Relaxed point defects in Ca2LaN (P4/nmm)

Each is one defect in a periodic cell, named by the atoms that it adds and removes. Nearby atoms may have rearranged, and its site needn't be the most stable one. Unless it was free, the lattice is the bulk crystal's, which may come from another functional.

One interstitial H atom (Ca8HLa4N4, net moment 2.7 μB), relaxed in r2SCAN+rVV10 with the lattice free:
17
Lattice="-3.8132 -3.8132 0 -3.8132 0 15.7891 0 0 -31.5783" pbc="T T T"
Ca -0.946 -0.882 -17.116
H -4.759 -2.866 -15.764
Ca -6.589 -2.866 -14.412
Ca -2.93 -2.866 -14.412
Ca -4.759 -0.947 -11.56
La -6.661 -2.866 -9.063
N -4.759 -0.966 -9.128
La -4.759 -0.954 -6.677
N -6.673 -2.866 -6.612
Ca -6.654 -2.866 -4.179
Ca -4.759 -0.971 4.229
La -6.671 -2.866 6.726
N -4.759 -0.952 6.661
La -4.759 -0.964 9.112
N -6.659 -2.866 9.177
Ca -6.678 -2.866 11.61
Ca -4.759 -1.036 14.462

One N vacancy (Ca32La16N15, net moment 0.6 μB), relaxed in r2SCAN+rVV10:
63
Lattice="7.6181 7.6181 0 0 15.2362 0 15.2362 15.2362 15.9248" pbc="T T T"
Ca 4.745 8.57 1.45
Ca 8.57 8.57 1.421
Ca 8.57 12.396 1.45
Ca 4.777 16.188 1.45
Ca 8.57 16.188 1.434
Ca 8.57 19.981 1.45
Ca 4.761 4.761 1.469
Ca 4.761 12.379 1.469
Ca 6.678 6.678 4.253
Ca 6.678 10.462 4.253
Ca 10.462 10.462 4.253
Ca 6.665 14.283 4.259
Ca 10.476 14.283 4.259
Ca 6.665 18.094 4.259
Ca 10.476 18.094 4.259
Ca 10.462 21.915 4.253
N 6.701 6.701 6.691
La 8.57 8.57 6.692
N 6.701 10.44 6.691
N 10.44 10.44 6.691
La 12.379 12.379 6.714
N 6.656 14.274 6.684
N 10.485 14.274 6.684
N 6.656 18.103 6.684
N 10.485 18.103 6.684
La 12.379 19.998 6.714
N 10.44 21.937 6.691
La 8.57 12.384 6.752
La 8.57 16.188 6.757
La 12.375 16.188 6.752
La 8.57 19.993 6.752
La 12.384 23.807 6.752
La 10.57 10.57 9.139
La 14.189 14.189 9.139
La 10.455 14.304 9.14
La 10.455 18.073 9.14
La 14.189 18.188 9.139
La 10.57 21.807 9.139
La 14.304 21.922 9.14
La 14.304 25.691 9.14
N 12.379 12.379 9.215
N 12.41 16.188 9.198
N 12.379 19.998 9.215
N 16.188 19.967 9.198
N 12.349 23.807 9.198
N 16.188 23.807 9.212
N 16.188 27.646 9.198
Ca 12.434 16.188 11.64
Ca 16.188 19.943 11.64
Ca 12.325 23.807 11.64
Ca 16.188 23.807 11.642
Ca 16.188 27.67 11.64
Ca 12.379 12.379 11.68
Ca 12.379 19.998 11.68
Ca 16.188 16.188 12.025
Ca 14.289 21.907 14.481
Ca 18.088 21.907 14.481
Ca 14.289 25.706 14.481
Ca 18.088 25.706 14.481
Ca 14.258 14.258 14.57
Ca 14.258 18.119 14.57
Ca 18.119 18.119 14.57
Ca 18.119 29.494 14.57
